Relaxed point defects in HfSn2O6 (Cmmm)

Each is one defect in a periodic cell, named by the atoms that it adds and removes. Nearby atoms may have rearranged, and its site needn't be the most stable one. Unless it was free, the lattice is the bulk crystal's, which may come from another functional.

One interstitial Sn atom (Hf12O72Sn25, charge +2), loosely relaxed in r2SCAN:
109
Lattice="3.3871 -10.1653 3.205 6.7742 0 9.6149 -6.7742 0 9.6149" pbc="T T T"
O -0.002 -2.098 3.212
Hf -0.02 -0.021 3.203
O 1.345 -6.817 4.777
Sn 3.43 -6.791 4.803
Sn -0.003 -3.424 4.797
O 2.04 -3.427 4.845
O -1.361 -0.001 4.784
Hf 3.333 0 4.839
O 3.409 -8.119 6.385
Sn 0.019 -6.809 6.369
O 3.431 -5.476 6.394
O -0.005 -4.749 6.381
Sn 3.389 -3.409 6.407
O -0.004 -2.085 6.373
O -3.427 -1.358 6.368
O 3.349 -1.336 6.42
Hf -0.028 -0.009 6.367
O 1.376 -6.911 7.92
O 4.672 -10.148 8.002
O -1.285 -6.906 7.979
Sn 3.431 -6.8 7.98
O 5.486 -6.833 8.017
O -2.091 -3.372 8.034
Sn 0.003 -3.419 7.951
O 2.091 -3.435 8.013
O 4.734 -3.392 7.973
Hf -3.432 -0.123 7.999
O -5.475 -0.025 8.025
Hf 3.34 -0.013 8.01
O 0.038 -1.915 9.319
O 0.004 -4.92 9.358
Sn 0.116 -6.955 9.506
O -0.038 -8.926 9.643
O 6.759 -8.854 9.632
O 3.348 -8.082 9.607
Sn 6.785 -6.798 9.618
O 3.418 -5.47 9.573
O -3.317 -5.448 9.644
O 6.777 -4.742 9.609
Sn -3.508 -3.394 9.589
Sn 3.493 -3.421 9.567
O 6.779 -2.101 9.607
O -3.431 -1.357 9.631
O 3.346 -1.354 9.609
Hf 6.768 -0.033 9.618
O 8.818 -10.154 11.242
O 2.016 -10.119 11.161
O 4.662 -10.052 11.187
Sn -3.431 -6.788 11.232
O 1.312 -6.767 11.217
O 5.463 -6.784 11.212
O 8.085 -6.792 11.225
Sn 3.411 -6.739 11.188
O -1.251 -6.536 11.221
Sn -0.681 -4.51 11.218
O 2.275 -3.462 11.206
O -4.774 -3.424 11.227
O 4.765 -3.392 11.207
Sn 6.769 -3.426 11.219
O -2.288 -3.349 11.228
Sn 0.655 -2.31 11.217
O 1.25 -0.311 11.214
O -1.311 -0.053 11.213
O -5.471 -0.026 11.22
Hf 3.428 -0.01 11.195
O 5.443 -0.032 11.207
Hf -3.416 -0.058 11.253
Hf 3.27 -10.02 12.705
O 0.016 -8.936 12.795
O 6.714 -8.867 12.839
O -3.33 -8.1 12.802
O 3.382 -8.023 12.831
Sn 6.772 -6.795 12.815
O -3.323 -5.457 12.814
O 3.415 -5.447 12.808
O 6.769 -4.74 12.825
Sn 3.497 -3.41 12.847
O 3.341 -1.356 12.802
Sn 0.105 -6.955 12.924
Sn -3.503 -3.386 12.865
O -3.432 -1.337 12.856
O -0.007 -4.922 13.078
O 0.026 -1.917 13.115
O 5.468 -6.789 14.409
Sn 3.428 -6.695 14.436
O -2.087 -3.395 14.41
O 2.092 -3.447 14.408
Hf 3.328 -0.03 14.385
O -1.278 -6.931 14.46
O 1.391 -6.88 14.497
Sn 0.003 -3.425 14.484
O 4.728 -3.407 14.451
O 0.052 -8.888 16.03
O 6.724 -8.888 15.976
O 3.437 -8.04 16.011
Sn 3.388 -3.404 16.025
Hf 3.247 -10.021 16.139
Sn 0.035 -6.815 16.06
O 3.428 -5.443 16.06
O 0.007 -4.754 16.056
O 0.005 -2.089 16.059
Hf -0.017 -0.02 16.065
O 4.662 -10.068 17.649
Sn 0 -3.43 17.636
O 2.044 -3.402 17.598
O 2.022 -10.091 17.702
O 1.365 -6.8 17.657
Sn 3.44 -6.763 17.654
O 3.441 -8.079 19.271

One interstitial Sn atom (Hf12O72Sn25, charge +3, atomic moments summing to 0.8 μB), loosely relaxed in r2SCAN:
109
Lattice="3.3871 -10.1653 3.205 6.7742 0 9.6149 -6.7742 0 9.6149" pbc="T T T"
O 0.025 -2.102 3.212
Hf -0.017 -0.017 3.202
Sn 3.484 -6.77 4.81
O 1.394 -6.749 4.758
O 2.027 -3.471 4.839
Sn -0.027 -3.423 4.813
O -1.344 -0.026 4.788
O 3.425 -8.106 6.383
Sn 0.06 -6.811 6.369
O 3.465 -5.465 6.387
O -0.024 -4.754 6.401
Sn 3.363 -3.401 6.416
O -0.008 -2.103 6.401
O -3.456 -1.351 6.4
O 3.339 -1.331 6.411
Hf -0.019 -0.024 6.383
O 1.407 -6.817 7.928
O 4.677 -10.141 8.007
O -1.235 -6.84 8.005
Sn 3.464 -6.797 7.983
O 5.516 -6.821 8.009
Sn -0.033 -3.461 7.982
O 2.055 -3.47 8.031
O -2.123 -3.384 8.045
O 4.712 -3.386 7.974
Hf -3.427 -0.038 7.988
Hf 3.348 -0.015 8.017
Hf 6.73 -10.131 8.051
O -0.042 -1.974 9.365
Sn 0.186 -6.928 9.523
O 0.015 -8.91 9.591
O 6.783 -8.838 9.641
O 3.38 -8.093 9.598
Sn 6.786 -6.787 9.617
O 3.439 -5.478 9.581
O -0.068 -4.842 9.597
O 6.757 -4.737 9.618
Sn 3.464 -3.429 9.574
Sn -3.536 -3.303 9.577
O 6.803 -2.115 9.603
O 3.359 -1.361 9.594
O -3.485 -1.295 9.607
Hf 6.762 -0.068 9.623
O -3.082 -5.398 9.8
O -2.095 -10.124 11.219
O 2.028 -10.123 11.179
O 4.671 -10.092 11.207
O 8.83 -10.145 11.23
Sn -3.487 -6.958 11.232
O -1.245 -6.849 11.217
O 1.372 -6.82 11.215
Sn 3.446 -6.761 11.189
O 5.485 -6.796 11.22
O 8.081 -6.757 11.229
Sn -1.305 -4.832 11.212
O 2.203 -3.483 11.204
O -4.757 -3.44 11.225
O 4.735 -3.389 11.206
Sn 6.752 -3.433 11.229
O -2.204 -3.089 11.222
Sn 0.527 -2.45 11.218
O 1.234 -0.384 11.214
O 5.438 -0.065 11.21
Hf -3.416 -0.003 11.245
O -1.317 -0.021 11.22
Hf 3.41 -0.047 11.198
O -3.077 -5.409 12.642
Hf 3.29 -10.036 12.729
O 0.061 -8.897 12.817
Sn 6.777 -6.796 12.828
O 3.438 -5.459 12.804
O -0.069 -4.834 12.83
O 6.751 -4.737 12.831
Sn 3.466 -3.421 12.838
O 3.347 -1.37 12.808
O 6.73 -8.87 12.852
O -3.384 -8.11 12.864
O 3.415 -8.039 12.854
Sn 0.183 -6.912 12.905
Sn -3.527 -3.299 12.87
O -3.472 -1.283 12.86
O -0.04 -1.967 13.069
O -2.085 -10.164 14.418
O -1.229 -6.857 14.428
O 5.499 -6.792 14.426
Sn 3.465 -6.691 14.44
Sn -0.03 -3.46 14.443
O 2.056 -3.477 14.391
O -2.115 -3.394 14.397
O 4.703 -3.387 14.449
Hf 3.35 -0.05 14.384
O 1.42 -6.775 14.491
O 6.746 -8.887 15.978
O 0.071 -8.844 16.031
O 3.456 -8.032 16.022
O -0.019 -4.751 16.028
Sn 3.363 -3.393 16.017
O 0.001 -2.113 16.04
Hf -0.015 -0.067 16.041
Hf 3.286 -10.023 16.112
Sn 0.071 -6.793 16.063
O 3.463 -5.433 16.065
O 4.674 -10.109 17.637
O 2.024 -3.47 17.601
Sn -0.026 -3.447 17.627
O 2.035 -10.12 17.67
O 1.409 -6.721 17.68
Sn 3.491 -6.727 17.657
O 3.397 -8.09 19.204

O in place of one Hf atom (Hf11O73Sn24, charge -2), loosely relaxed in r2SCAN:
108
Lattice="3.3871 -10.1653 3.205 6.7742 0 9.6149 -6.7742 0 9.6149" pbc="T T T"
O -0.032 -2.081 3.199
O 2.095 -3.284 4.745
O 1.313 -6.795 4.802
Sn 3.392 -6.769 4.814
Sn 0.006 -3.39 4.788
O 1.323 -0.063 4.803
Hf -3.362 -0.002 4.866
Hf 3.443 -10.147 6.362
O 3.382 -8.054 6.433
Sn -0.01 -6.788 6.403
O 3.346 -5.411 6.389
O 0.063 -4.723 6.368
Sn 3.385 -3.341 6.391
O 0.001 -2.091 6.402
O -3.392 -1.337 6.368
O 3.383 -1.295 6.419
O 2.073 -10.155 8.019
O 1.31 -6.766 8.001
O -1.331 -6.748 8
Sn 3.377 -6.718 8.013
O 5.425 -6.637 8.042
O -2.045 -3.536 7.962
Sn -0.003 -3.426 7.991
O 2.067 -3.379 7.998
O 4.696 -3.374 8.007
Hf 3.383 -0.004 8.009
O 1.276 -0.01 8.055
O -3.399 -1.489 9.279
Hf 3.378 -10.163 9.594
O -0.009 -8.825 9.589
O 6.747 -8.818 9.638
O 3.403 -8.071 9.602
Sn -0.01 -6.788 9.614
Sn 6.759 -6.758 9.61
O -3.398 -5.449 9.63
O 3.371 -5.426 9.622
O 0.027 -4.72 9.596
O 6.757 -4.697 9.64
Sn -3.391 -3.402 9.578
Sn 3.383 -3.371 9.608
O -0.017 -2.1 9.598
O 6.767 -2.086 9.6
O 3.344 -1.316 9.626
Hf -0.076 -0.025 9.571
O 2.074 -10.162 11.172
O 8.813 -10.159 11.238
O -2.11 -10.126 11.21
Sn -3.392 -6.775 11.211
Sn 3.368 -6.762 11.215
O 5.438 -6.767 11.224
O 8.08 -6.773 11.216
O -1.339 -6.709 11.196
O 1.323 -6.687 11.189
O -4.692 -3.376 11.223
O -2.049 -3.448 11.188
Sn 0.007 -3.421 11.208
O 2.07 -3.389 11.211
O 4.702 -3.373 11.214
Sn 6.785 -3.38 11.216
O -5.55 -0.02 11.233
Hf -0.028 -10.137 11.35
O -1.381 -0.247 11.374
O -2.805 -0.62 11.516
O 0.052 -8.747 12.679
O 6.73 -8.839 12.825
O -3.401 -8.07 12.819
O 3.325 -8.097 12.831
Sn -0.003 -6.799 12.822
Sn 6.768 -6.785 12.814
O -3.422 -5.461 12.82
O 3.404 -5.447 12.811
O -0.011 -4.719 12.814
O 6.79 -4.716 12.814
Sn -3.347 -3.43 12.773
Sn 3.385 -3.376 12.819
O 0.051 -2.098 12.829
O -3.058 -1.305 12.783
O 3.335 -1.315 12.815
Hf -3.313 -10.161 12.881
Hf 0.067 -0.003 12.911
Hf 6.749 -10.152 14.433
O 4.604 -10.137 14.404
O 8.786 -10.148 14.428
Sn 3.364 -6.761 14.421
O 5.444 -6.772 14.412
O -1.337 -6.708 14.418
O 1.314 -6.698 14.432
O -2.069 -3.377 14.402
Sn 0.009 -3.411 14.415
O 2.072 -3.422 14.415
O 4.711 -3.396 14.408
O 1.316 -0.007 14.478
O 6.719 -8.842 16.026
O 3.373 -8.087 16.031
Sn -0.018 -6.736 16.023
O 3.404 -5.452 16
O -0.056 -4.693 16.013
Sn 3.386 -3.371 16.024
O -0.006 -2.083 16.022
O -0.032 -8.67 16.281
O 2.084 -10.153 17.645
Hf 0.001 -10.036 17.563
Sn 3.367 -6.73 17.622
O 2.041 -3.528 17.581
Sn -0.003 -3.408 17.625
O 1.315 -6.658 17.651
O 3.362 -8.074 19.214
Hf 3.349 -10.163 19.283

O in place of one Hf atom (Hf11O73Sn24, charge -4), loosely relaxed in r2SCAN:
108
Lattice="3.3871 -10.1653 3.205 6.7742 0 9.6149 -6.7742 0 9.6149" pbc="T T T"
Hf -0.024 -0.003 3.065
O -0.007 -2.111 3.222
O 1.32 -6.761 4.817
Sn 3.422 -6.79 4.786
Sn 0.022 -3.407 4.794
O 2.084 -3.389 4.812
O 1.297 -0.018 4.811
O 3.386 -8.058 6.426
Sn 0.02 -6.785 6.41
O 3.398 -5.442 6.392
O 0.022 -4.716 6.404
Sn 3.395 -3.378 6.411
O 0.003 -2.099 6.412
O -3.308 -1.344 6.4
O 3.311 -1.327 6.39
O -5.338 -0.001 7.814
O 2.051 -10.163 8.029
Hf 6.735 -10.162 7.999
Sn 3.411 -6.756 7.998
O 5.47 -6.766 7.999
O -1.281 -6.707 8.011
O 1.342 -6.742 8.012
O -2.037 -3.42 8.03
Sn 0.019 -3.405 8.014
O 2.078 -3.422 8.015
O 4.703 -3.404 8.006
O 5.384 -0.687 8.047
Hf -3.434 -0.001 8.025
O -1.288 0 8.021
O 1.314 -0.002 8.011
Hf 3.373 -10.164 9.584
O 0.075 -8.819 9.603
O 6.626 -8.833 9.575
O 3.394 -8.065 9.612
Sn 0.032 -6.781 9.618
Sn 6.775 -6.8 9.617
O 3.409 -5.441 9.611
O 6.772 -4.78 9.616
O 0.039 -4.715 9.62
Sn -3.383 -3.384 9.632
Sn 3.406 -3.367 9.62
O 6.857 -2.186 9.637
O 0.029 -2.094 9.619
O -3.34 -1.337 9.612
O 3.263 -1.333 9.636
Hf 0.008 -0.003 9.633
O -3.368 -5.444 9.651
O 8.718 -9.355 11.061
Hf 6.786 -10.158 11.218
O 1.351 -6.752 11.229
Sn 3.408 -6.762 11.218
O 5.459 -6.775 11.234
O 8.097 -6.773 11.209
O -1.262 -6.723 11.211
O -4.662 -3.4 11.247
O -2.029 -3.383 11.213
Sn 0.02 -3.403 11.229
O 2.076 -3.433 11.226
O 4.696 -3.404 11.232
Sn 6.798 -3.383 11.198
Hf -3.437 -0.006 11.21
O -1.296 -0.004 11.232
Hf 3.408 -0.005 11.222
Sn -3.356 -6.824 11.255
O -5.333 -0.002 11.427
O 5.315 -0.013 11.391
O 0.047 -8.83 12.824
O 6.684 -8.84 12.844
O 3.402 -8.075 12.826
O -3.285 -7.996 12.848
Sn 0.009 -6.791 12.829
Sn 6.804 -6.794 12.819
O 3.408 -5.45 12.824
O -3.357 -5.396 12.825
O 0.024 -4.721 12.834
O 6.791 -4.727 12.806
Sn -3.348 -3.378 12.831
Sn 3.398 -3.383 12.829
O 0.018 -2.1 12.839
O -3.302 -1.341 12.841
O 3.304 -1.346 12.861
Hf -0.023 0 12.876
O 1.355 -6.751 14.423
Sn 3.413 -6.767 14.43
O 5.469 -6.742 14.423
O -2.038 -3.392 14.448
Sn 0.031 -3.42 14.447
O 2.1 -3.445 14.434
O 4.726 -3.425 14.424
O 4.665 -10.162 14.465
O -1.26 -6.727 14.454
O 1.293 -0.006 14.458
O 0.082 -8.824 16.038
O 3.407 -8.067 16.038
Sn 0.043 -6.78 16.04
O 3.419 -5.448 16.031
Sn 3.422 -3.381 16.034
O 0.073 -2.124 16.003
O 6.698 -8.822 16.062
O 0.037 -4.723 16.063
Hf -0.027 -0.003 16.175
Hf 6.753 -10.164 17.641
O 1.35 -6.789 17.644
Sn 3.422 -6.744 17.648
O 2.122 -3.437 17.621
O 2.045 -10.16 17.665
Sn 0.032 -3.36 17.665
O 3.519 -8.037 19.193

O in place of one Hf atom (Hf11O73Sn24, charge -1, atomic moments summing to 0.9 μB), loosely relaxed in r2SCAN:
108
Lattice="3.3871 -10.1653 3.205 6.7742 0 9.6149 -6.7742 0 9.6149" pbc="T T T"
O -0.035 -2.082 3.199
O 2.093 -3.269 4.739
O 1.309 -6.801 4.805
Sn 3.388 -6.779 4.817
Sn -0.001 -3.391 4.788
O 1.332 -0.063 4.795
Hf -3.353 -0.008 4.865
Hf 3.445 -10.15 6.355
O 3.385 -8.057 6.436
Sn -0.013 -6.788 6.405
O 3.347 -5.408 6.383
O 0.046 -4.719 6.374
Sn 3.379 -3.339 6.391
O -0.002 -2.088 6.4
O -3.384 -1.333 6.401
O 3.392 -1.294 6.418
O 2.072 -10.159 8.009
O -1.335 -6.759 8.003
O 1.306 -6.769 8.003
Sn 3.374 -6.716 8.011
O 5.428 -6.652 8.036
O -2.06 -3.487 7.98
Sn -0.006 -3.42 7.993
O 2.061 -3.371 7.999
O 4.692 -3.374 8.005
O -5.477 0 8.014
O -1.3 -0.01 7.973
O 1.295 -0.002 8.018
Hf 3.407 -0.008 8.01
O -3.348 -1.462 9.429
Hf 0.002 -0.013 9.529
Hf 3.374 -10.162 9.567
O -0.004 -8.835 9.603
O 6.759 -8.819 9.629
O 3.396 -8.072 9.602
Sn -0.012 -6.79 9.615
Sn 6.758 -6.754 9.612
O -3.401 -5.472 9.629
O 3.369 -5.425 9.617
O 0.01 -4.717 9.595
O 6.768 -4.697 9.638
Sn -3.388 -3.439 9.594
Sn 3.379 -3.37 9.608
O -0.024 -2.087 9.605
O 6.76 -2.09 9.606
O 3.339 -1.313 9.623
Hf -6.7 -0.004 9.682
O 8.826 -10.159 11.242
Sn -3.395 -6.796 11.215
Sn 3.365 -6.754 11.212
O 5.437 -6.77 11.222
O 8.079 -6.786 11.218
O -1.339 -6.717 11.201
O 1.318 -6.689 11.193
O -4.693 -3.378 11.225
O -2.055 -3.437 11.2
Sn 0.01 -3.42 11.207
O 2.066 -3.387 11.21
O 4.697 -3.375 11.213
Sn 6.773 -3.384 11.219
O -5.537 -0.03 11.232
Hf -0.013 -10.125 11.343
O -1.435 -0.23 11.344
O -2.82 -0.541 11.459
O 0.051 -8.748 12.662
O -3.074 -1.259 12.682
O 6.72 -8.844 12.824
O -3.396 -8.083 12.823
O 3.331 -8.099 12.826
Sn -0.004 -6.788 12.822
Sn 6.764 -6.786 12.818
O -3.424 -5.479 12.82
O 3.398 -5.447 12.814
O -0.017 -4.713 12.817
O 6.791 -4.718 12.815
Sn -3.36 -3.463 12.777
Sn 3.382 -3.377 12.815
O 0.032 -2.089 12.818
O 3.332 -1.315 12.821
Hf 0.086 -0.01 12.932
Hf 6.753 -10.153 14.437
O 4.592 -10.149 14.413
O 8.787 -10.147 14.429
Sn 3.364 -6.759 14.419
O 5.439 -6.775 14.417
O -1.335 -6.714 14.418
O 1.313 -6.711 14.428
Sn 0.003 -3.404 14.414
O 2.066 -3.407 14.415
O 4.704 -3.393 14.41
O -2.08 -3.343 14.386
O -1.299 -0.008 14.438
O 1.32 -0.013 14.481
O 6.712 -8.847 16.034
O 3.359 -8.101 16.021
Sn -0.016 -6.742 16.022
O 3.393 -5.452 16.011
O -0.041 -4.691 16.015
Sn 3.383 -3.375 16.018
O -0.012 -2.087 16.024
Hf -0.033 -0.01 16.087
O -0.012 -8.687 16.26
Hf 0.005 -10.027 17.584
Sn 3.365 -6.752 17.619
O 1.315 -6.666 17.65
O 2.054 -3.45 17.607
Sn -0.01 -3.407 17.629
O 3.367 -8.09 19.216

O in place of one Hf atom (Hf11O73Sn24, charge -3, atomic moments summing to 0.9 μB), loosely relaxed in r2SCAN:
108
Lattice="3.3871 -10.1653 3.205 6.7742 0 9.6149 -6.7742 0 9.6149" pbc="T T T"
Hf -0.011 -0.001 3.053
O 0.001 -2.105 3.215
O 1.312 -6.763 4.816
Sn 3.409 -6.802 4.772
Sn 0.021 -3.406 4.791
O 2.087 -3.378 4.819
O -1.325 0.001 4.809
O 1.325 -0.007 4.827
Hf 3.38 -0.001 4.811
O 3.393 -8.062 6.417
Sn 0.012 -6.779 6.411
O 3.4 -5.452 6.386
O 0.019 -4.713 6.403
Sn 3.401 -3.39 6.414
O 0.005 -2.094 6.409
O -3.318 -1.34 6.402
O 3.359 -1.324 6.436
Hf -0.029 0.001 6.357
Hf 0.017 -10.164 8.026
Sn 3.41 -6.76 7.994
O 5.473 -6.783 8.012
O -1.291 -6.721 8.016
O 1.339 -6.747 8.008
O -2.04 -3.413 8.026
Sn 0.017 -3.402 8.012
O 2.078 -3.407 8.016
O 4.707 -3.41 8.007
O 5.409 -0.694 8.04
Hf 3.274 -0.002 8.054
O 0.072 -8.821 9.603
O 6.72 -8.846 9.63
O 3.394 -8.069 9.61
Sn 0.031 -6.778 9.616
Sn 6.785 -6.793 9.622
O -3.37 -5.439 9.64
O 3.406 -5.446 9.608
O 6.782 -4.771 9.621
O 0.033 -4.714 9.616
Sn -3.377 -3.377 9.629
Sn 3.406 -3.378 9.62
O 6.806 -2.163 9.603
O 0.019 -2.089 9.616
O -3.33 -1.33 9.617
O 3.277 -1.331 9.64
Hf -0.037 0 9.648
O -1.95 -10.157 11.054
Hf -0.026 -10.163 11.236
O 2.098 -10.163 11.215
O 4.675 -10.163 11.219
O 8.767 -9.474 11.172
Sn -3.356 -6.779 11.244
O 1.346 -6.752 11.226
Sn 3.404 -6.762 11.216
O 5.458 -6.783 11.228
O 8.097 -6.782 11.214
O -1.268 -6.733 11.209
O -4.67 -3.384 11.236
O -2.035 -3.385 11.216
Sn 0.019 -3.402 11.223
O 2.076 -3.426 11.222
O 4.696 -3.398 11.231
Sn 6.79 -3.364 11.185
Hf -3.444 -0.002 11.22
O -1.302 -0.003 11.244
O -5.342 -0.002 11.396
O 5.321 -0.007 11.382
O 0.058 -8.832 12.828
O 6.681 -8.838 12.843
O 3.393 -8.076 12.824
O -3.341 -8 12.808
Sn 0.012 -6.789 12.827
Sn 6.796 -6.781 12.819
O -3.36 -5.391 12.828
O 3.406 -5.45 12.821
O 0.018 -4.721 12.83
O 6.791 -4.716 12.798
Sn -3.355 -3.37 12.832
Sn 3.394 -3.384 12.828
O 0.022 -2.099 12.835
O -3.307 -1.334 12.854
O 3.31 -1.342 12.863
Hf -0.023 -0.001 12.862
Hf 6.795 -10.164 14.447
O -1.274 -6.753 14.443
O 1.347 -6.752 14.427
Sn 3.407 -6.764 14.427
O 5.464 -6.743 14.423
O -2.041 -3.385 14.446
Sn 0.027 -3.421 14.439
O 2.096 -3.442 14.434
O 4.725 -3.415 14.421
O 4.658 -10.164 14.453
O 1.318 0 14.45
O 3.405 -8.069 16.036
Sn 0.031 -6.785 16.037
O 3.416 -5.448 16.029
Sn 3.423 -3.382 16.032
O 0.078 -2.118 16.001
O 0.078 -8.829 16.057
O 6.703 -8.822 16.065
O 0.024 -4.726 16.054
Hf 0.098 -0.002 16.108
O 1.343 -6.778 17.64
Sn 3.412 -6.747 17.64
O 2.12 -3.428 17.622
O 2.072 -10.164 17.675
Sn 0.037 -3.387 17.655
O 3.469 -8.045 19.202

O in place of one Hf atom (Hf11O73Sn24, charge +1, atomic moments summing to 0.8 μB), loosely relaxed in r2SCAN:
108
Lattice="3.3871 -10.1653 3.205 6.7742 0 9.6149 -6.7742 0 9.6149" pbc="T T T"
O -0.021 -2.077 3.211
Hf -0.127 -0.011 3.34
O 1.348 -6.788 4.808
Sn 3.413 -6.788 4.824
Sn -0.005 -3.408 4.809
O 2.079 -3.347 4.772
O -1.333 -0.004 4.881
O 3.43 -8.105 6.421
Sn 0.026 -6.783 6.408
O 3.401 -5.429 6.394
O 0.034 -4.717 6.404
Sn 3.392 -3.348 6.392
O 0.012 -2.08 6.409
O -3.402 -1.318 6.393
O 3.376 -1.294 6.409
O 4.685 -10.155 8.021
O -1.298 -6.779 8.005
O 1.345 -6.766 8.008
Sn 3.412 -6.733 8.017
O 5.469 -6.697 8.033
O -2.06 -3.43 7.999
Sn 0.012 -3.406 8.006
O 2.08 -3.368 8.004
O 4.711 -3.363 8.003
O -5.481 -0.004 7.974
Hf 3.351 -0.025 8.019
O 5.458 -0.003 7.99
O -3.412 -1.468 9.384
O -0.003 -8.835 9.592
O 6.78 -8.818 9.634
O 3.412 -8.072 9.617
Sn 0.025 -6.786 9.615
Sn 6.798 -6.747 9.621
O -3.352 -5.487 9.638
O 3.397 -5.431 9.618
O -0.003 -4.713 9.611
O 6.774 -4.693 9.624
Sn -3.383 -3.466 9.608
Sn 3.391 -3.377 9.61
O -0.005 -2.078 9.607
O 6.814 -2.075 9.623
O 3.435 -1.313 9.625
Hf 3.419 -10.157 9.675
O 4.71 -10.157 11.25
O 2.081 -10.149 11.215
Sn -3.364 -6.831 11.214
O -1.306 -6.752 11.21
O 5.479 -6.77 11.224
O 8.12 -6.787 11.223
O 1.339 -6.727 11.215
Sn 3.406 -6.744 11.217
O -4.71 -3.41 11.215
O -2.086 -3.377 11.232
Sn 0.004 -3.394 11.205
O 2.073 -3.368 11.21
O 4.708 -3.379 11.211
Sn 6.76 -3.407 11.228
O -1.285 -0.034 11.217
Hf 0.003 -10.13 11.282
O -5.268 -0.256 11.37
O -3.975 -0.558 11.497
O -0.049 -8.749 12.658
O -3.71 -1.235 12.673
O 6.826 -8.849 12.821
O -3.325 -8.134 12.847
O 3.391 -8.067 12.824
Sn 0.019 -6.755 12.833
Sn 6.798 -6.787 12.824
O -3.383 -5.52 12.812
O 3.411 -5.429 12.812
O -0.019 -4.695 12.811
O 6.798 -4.719 12.825
Sn -3.408 -3.515 12.794
Sn 3.391 -3.367 12.814
O 0.014 -2.066 12.797
O 3.443 -1.307 12.815
Hf 3.325 -10.149 12.863
O 4.743 -10.151 14.418
Hf 6.791 -10.152 14.436
O 8.964 -10.156 14.416
O 5.479 -6.782 14.423
O -1.307 -6.734 14.426
O 1.341 -6.711 14.421
Sn 3.405 -6.732 14.416
Sn -0.001 -3.378 14.4
O 2.066 -3.373 14.406
O 4.708 -3.391 14.417
O -2.093 -3.281 14.358
O -1.344 -0.049 14.396
Hf 3.34 -0.001 14.456
Hf 3.334 -10.144 15.971
O 6.835 -8.845 16.025
O 3.388 -8.066 16.016
Sn 0.021 -6.737 16.023
O 3.413 -5.431 16.019
O -0.032 -4.685 15.999
Sn 3.385 -3.361 16.013
O -0.002 -2.081 16.017
Hf 0.016 -0.013 15.964
O 0.005 -8.703 16.218
O 4.69 -10.162 17.6
Hf -0.011 -10.022 17.632
O 1.347 -6.679 17.646
Sn 3.408 -6.749 17.616
O 2.065 -3.453 17.613
Sn 0.002 -3.406 17.618
Hf -0.061 -0.019 19.105
O 3.381 -8.104 19.203

O in place of one Sn atom (Hf12O73Sn23, charge -2), loosely relaxed in r2SCAN:
108
Lattice="3.3871 -10.1653 3.205 6.7742 0 9.6149 -6.7742 0 9.6149" pbc="T T T"
Hf 3.379 -10.066 3.211
O -0.018 -2.106 3.222
O 1.251 -6.772 4.821
Sn 0.012 -3.43 4.792
O 2.087 -3.4 4.815
O -1.347 -0.108 4.843
O 1.316 -0.089 4.842
O 3.955 -6.183 5.162
Hf 3.365 -10.133 6.405
Sn 0.025 -6.807 6.367
O 3.773 -5.48 6.399
O -0.043 -4.724 6.399
Sn 3.429 -3.336 6.36
O 0.011 -2.112 6.415
O -3.401 -1.332 6.422
O 3.382 -1.311 6.412
Hf -0.015 -0.038 6.405
O 3.375 -8.243 6.661
O 2.099 -3.498 7.949
Hf 6.747 -10.156 8.012
Sn 3.397 -6.862 8.021
O -1.301 -6.785 7.98
O 1.331 -6.722 8.003
O -2.065 -3.392 7.998
Sn 0.009 -3.435 7.991
O 4.703 -3.398 7.99
O -5.458 -0.081 7.976
O 5.433 -0.053 7.987
O -1.333 -0.02 8.021
O 1.302 -0.017 8.015
O 5.479 -6.795 8.071
O 0.007 -8.848 9.591
O 6.754 -8.849 9.62
Sn 0.013 -6.784 9.588
O 3.401 -5.486 9.593
O -3.379 -5.436 9.584
O -0.001 -4.719 9.605
O 6.775 -4.711 9.616
Sn -3.387 -3.378 9.6
Sn 3.385 -3.416 9.589
O 0.055 -2.093 9.576
O 6.729 -2.079 9.595
O 3.349 -1.353 9.604
O -3.377 -1.295 9.59
Hf -0.01 -0.01 9.61
O 3.375 -8.122 9.673
Sn 6.765 -6.775 9.665
Hf -0.029 -10.154 11.211
Hf 6.772 -10.159 11.225
O -1.296 -6.764 11.173
O 1.314 -6.778 11.216
Sn 3.384 -6.772 11.229
O 8.066 -6.806 11.214
Sn -0.004 -3.392 11.196
O 2.063 -3.425 11.195
O 4.687 -3.417 11.202
Sn 6.77 -3.369 11.204
O -4.721 -3.252 11.162
O -2.043 -3.25 11.159
O -5.463 -0.036 11.224
Hf -3.42 -0.025 11.218
O -1.33 -0.014 11.212
O 1.298 -0.001 11.218
Hf 3.389 -0.006 11.211
O 5.433 -0.036 11.214
O 5.444 -6.784 11.265
Sn -3.401 -6.744 11.26
O -3.331 -8.18 12.603
O -3.382 -5.309 12.568
O 6.746 -8.874 12.818
O -0.064 -8.815 12.838
O 3.326 -8.097 12.828
Sn -0.056 -6.761 12.789
O 3.325 -5.455 12.824
O -0.015 -4.711 12.808
O 6.757 -4.706 12.788
Sn -3.393 -3.386 12.778
Sn 3.382 -3.398 12.807
O 0.028 -2.087 12.808
O -3.389 -1.313 12.829
O 3.36 -1.35 12.806
Hf -0.018 -0.007 12.822
Sn 6.818 -6.779 12.866
O 1.232 -6.78 14.418
Sn 3.345 -6.773 14.423
O 5.376 -6.796 14.42
Sn 0.003 -3.403 14.422
O 2.065 -3.394 14.413
O 4.694 -3.409 14.416
O -2.048 -3.334 14.39
O -1.332 -0.009 14.416
O 1.299 -0.015 14.415
Hf 3.379 -0.033 14.417
O -1.359 -6.599 14.57
O 6.754 -8.889 16.04
O -0.017 -8.834 16.019
O 3.326 -8.086 16.027
O 3.325 -5.455 16.022
O 0.036 -4.705 16.049
Sn 3.384 -3.39 16.019
O -0.01 -2.083 16.006
Sn 0.031 -6.772 16.109
Sn 3.406 -6.764 17.639
Sn 0.007 -3.373 17.634
O 2.073 -3.373 17.617
O 1.332 -6.788 17.674
Hf 3.371 -10.146 19.238
O 3.403 -8.082 19.209
